Relaxed structures: Imma Zn2SnO4(100) [spinel (110)] on I4/mmm La2O2Te(103)

2 cells of Zn2SnO4(100) on 3 of La2O2Te(103), with [01-1] along [3-3-1]; the film is strained by +3.8% and −1.1% in the plane and −1.5% along its normal. The learned potential PET-MAD placed the film on the substrate, for up to three pairs of terminations. DFT then relaxed up to 6 Å on each side of the interface, with the rest of the substrate held and the rest of the film rigid, and the same atoms of each slab alone.

The strained slab of Imma Zn2SnO4(100) [spinel (110)] alone (128 O, 32 Sn and 64 Zn atoms), relaxed in r2SCAN+rVV10:
224
Lattice="-6.1695 -8.9872 0 6.1695 -8.9872 0 0 0 38.4" pbc="T T F"
O -1.769 -10.763 7.215
O 4.4 -10.763 7.215
O -2.756 -7.108 7.189
O 3.414 -7.108 7.188
Sn -2.323 -8.988 7.713
Sn 3.847 -8.988 7.713
Zn -1.852 -14.718 7.9
Zn -1.852 -5.73 7.9
O -0.959 -13.486 8.903
Zn -0.805 -10.937 8.899
O -3.928 -8.973 8.874
O 2.241 -8.974 8.874
O -0.959 -4.499 8.903
Zn -0.805 -1.95 8.899
O 2.256 -13.776 8.97
O -0.808 -8.864 8.968
O 5.362 -8.864 8.968
O 2.256 -4.79 8.972
Zn 2.125 -7.05 9.102
Zn -4.044 -7.05 9.102
Sn 0.657 -13.516 10.238
O 0.566 -11.461 10.206
Sn 0.657 -4.528 10.238
O 0.565 -2.474 10.206
Zn -3.981 -10.27 10.315
Zn 2.188 -10.27 10.316
O 0.71 -15.56 10.387
Sn -2.473 -13.431 10.407
O -2.333 -11.399 10.351
O 3.836 -11.4 10.351
O 0.71 -6.572 10.387
O -2.489 -6.543 10.403
O 3.68 -6.543 10.402
Sn -2.473 -4.444 10.407
Zn -0.9 -7.707 10.469
Zn 5.269 -7.707 10.469
O -0.861 -13.459 11.72
O -0.862 -4.472 11.72
O 2.139 -13.475 11.765
Zn -0.881 -11.274 11.831
O 2.139 -4.488 11.765
Zn -0.881 -2.287 11.831
O -0.899 -9.053 11.941
O 5.271 -9.053 11.941
O -3.994 -8.98 11.914
O 2.176 -8.98 11.914
Zn -3.986 -6.686 11.881
Zn 2.183 -6.686 11.881
O 0.73 -15.924 13.308
Zn -0.904 -14.802 13.307
Zn 2.181 -12.189 13.308
O -2.354 -11.067 13.307
O 0.548 -11.066 13.308
O 3.815 -11.067 13.307
Sn -5.531 -9.001 13.309
Sn -2.446 -9.002 13.307
Sn 0.639 -9.001 13.309
Sn 3.723 -9.002 13.307
O -2.537 -6.938 13.307
O 0.73 -6.937 13.308
O 3.632 -6.938 13.307
Zn -0.903 -5.814 13.307
Zn 2.181 -3.202 13.308
O 0.548 -2.079 13.308
O -3.988 -8.982 14.714
O -0.904 -9.022 14.714
O 2.182 -8.982 14.714
O 5.265 -9.022 14.714
O -0.904 -13.478 14.849
O 2.181 -13.513 14.85
Zn -0.904 -11.249 14.781
Zn -3.987 -6.754 14.781
Zn 2.182 -6.754 14.781
O -0.904 -4.491 14.849
O 2.181 -4.526 14.85
Zn -0.904 -2.262 14.781
O 0.73 -15.561 16.255
Sn -2.446 -13.495 16.256
Sn 0.638 -13.496 16.255
O -2.355 -11.431 16.256
O 0.548 -11.431 16.255
O 3.815 -11.431 16.256
Zn -3.988 -10.308 16.254
Zn 2.181 -10.308 16.254
Zn -0.904 -7.696 16.255
Zn 5.266 -7.696 16.255
O -2.537 -6.573 16.255
O 0.73 -6.573 16.255
O 3.633 -6.573 16.255
Sn -2.446 -4.508 16.256
Sn 0.638 -4.509 16.255
O 0.548 -2.444 16.255
O -0.903 -13.476 17.662
O 2.18 -13.515 17.661
Zn -0.902 -11.248 17.729
Zn -3.989 -6.756 17.728
Zn 2.181 -6.756 17.728
O -0.903 -4.489 17.662
O 2.18 -4.528 17.661
Zn -0.902 -2.26 17.729
O -3.989 -8.984 17.797
O -0.903 -9.02 17.797
O 2.181 -8.984 17.797
O 5.266 -9.02 17.797
O 0.73 -15.924 19.203
Zn -0.904 -14.802 19.202
Zn 2.181 -12.189 19.203
O -2.354 -11.067 19.202
O 0.548 -11.066 19.203
O 3.815 -11.067 19.202
Sn -5.531 -9.001 19.204
Sn -2.446 -9.002 19.202
Sn 0.639 -9.001 19.204
Sn 3.723 -9.002 19.202
O -2.537 -6.938 19.202
O 0.73 -6.937 19.203
O 3.632 -6.938 19.202
Zn -0.903 -5.814 19.202
Zn 2.181 -3.202 19.203
O 0.548 -2.079 19.203
O -3.988 -8.982 20.609
O -0.904 -9.022 20.609
O 2.182 -8.982 20.609
O 5.265 -9.022 20.609
O -0.904 -13.478 20.744
O 2.181 -13.513 20.744
Zn -0.904 -11.249 20.676
Zn -3.987 -6.754 20.676
Zn 2.182 -6.754 20.676
O -0.904 -4.491 20.744
O 2.181 -4.526 20.744
Zn -0.904 -2.262 20.676
O 0.73 -15.561 22.149
Sn 0.638 -13.496 22.149
O 0.548 -11.431 22.149
Zn -3.988 -10.308 22.149
Zn 2.181 -10.308 22.149
Zn -0.904 -7.696 22.15
Zn 5.266 -7.696 22.15
O -2.537 -6.573 22.15
O 0.73 -6.573 22.149
O 3.633 -6.573 22.15
Sn 0.638 -4.509 22.149
O 0.548 -2.444 22.149
Sn -2.446 -13.495 22.151
O -2.355 -11.431 22.15
O 3.815 -11.431 22.15
Sn -2.446 -4.508 22.151
O -0.903 -13.476 23.556
O 2.18 -13.515 23.556
Zn -0.902 -11.248 23.623
Zn -3.989 -6.756 23.623
Zn 2.181 -6.756 23.623
O -0.903 -4.489 23.556
O 2.18 -4.528 23.556
Zn -0.902 -2.26 23.623
O -3.989 -8.984 23.692
O -0.903 -9.02 23.692
O 2.181 -8.984 23.692
O 5.266 -9.02 23.692
O 0.73 -15.924 25.098
Zn -0.904 -14.802 25.096
Zn 2.181 -12.189 25.097
O -2.354 -11.067 25.097
O 0.548 -11.066 25.097
O 3.815 -11.067 25.097
Sn -5.531 -9.001 25.098
Sn -2.446 -9.002 25.096
Sn 0.639 -9.001 25.098
Sn 3.723 -9.002 25.096
O -2.537 -6.938 25.097
O 0.73 -6.937 25.098
O 3.632 -6.938 25.097
Zn -0.903 -5.814 25.096
Zn 2.181 -3.202 25.097
O 0.548 -2.079 25.097
Zn -0.901 -11.31 26.529
O -0.91 -9.025 26.494
O 5.259 -9.025 26.494
O -3.983 -8.948 26.465
O 2.186 -8.948 26.465
Zn -0.901 -2.322 26.529
O -0.948 -13.515 26.637
Zn -3.968 -6.736 26.577
Zn 2.201 -6.736 26.577
O -0.948 -4.528 26.637
O 2.216 -13.537 26.683
O 2.216 -4.549 26.683
Zn -3.983 -10.295 27.941
Zn 2.187 -10.295 27.941
Sn 0.607 -13.555 28.002
O 0.598 -11.456 27.997
O -2.38 -11.429 28.016
O 3.789 -11.429 28.016
Sn 0.606 -4.568 28.002
O 0.598 -2.469 27.997
O 0.745 -15.593 28.059
Zn -0.901 -7.74 28.111
Zn 5.268 -7.74 28.111
O 0.745 -6.606 28.059
Sn -2.429 -13.478 28.16
O -2.525 -6.55 28.198
O 3.645 -6.55 28.198
Sn -2.429 -4.491 28.16
Zn -0.947 -10.986 29.312
Zn -0.947 -1.999 29.312
O -0.839 -13.2 29.43
O -3.883 -9.123 29.431
O 2.287 -9.123 29.431
O -0.839 -4.213 29.43
O 2.127 -13.515 29.507
O -0.842 -9.061 29.538
O 5.328 -9.061 29.538
Zn -3.907 -7.045 29.514
Zn 2.262 -7.045 29.514
O 2.127 -4.528 29.507
Zn 1.292 -12.271 30.537
Zn 1.292 -3.283 30.537
Sn -5.396 -9.025 30.693
Sn 0.774 -9.025 30.693
O 0.351 -10.913 31.232
O -4.87 -7.236 31.191
O 1.299 -7.236 31.191
O 0.351 -1.926 31.232
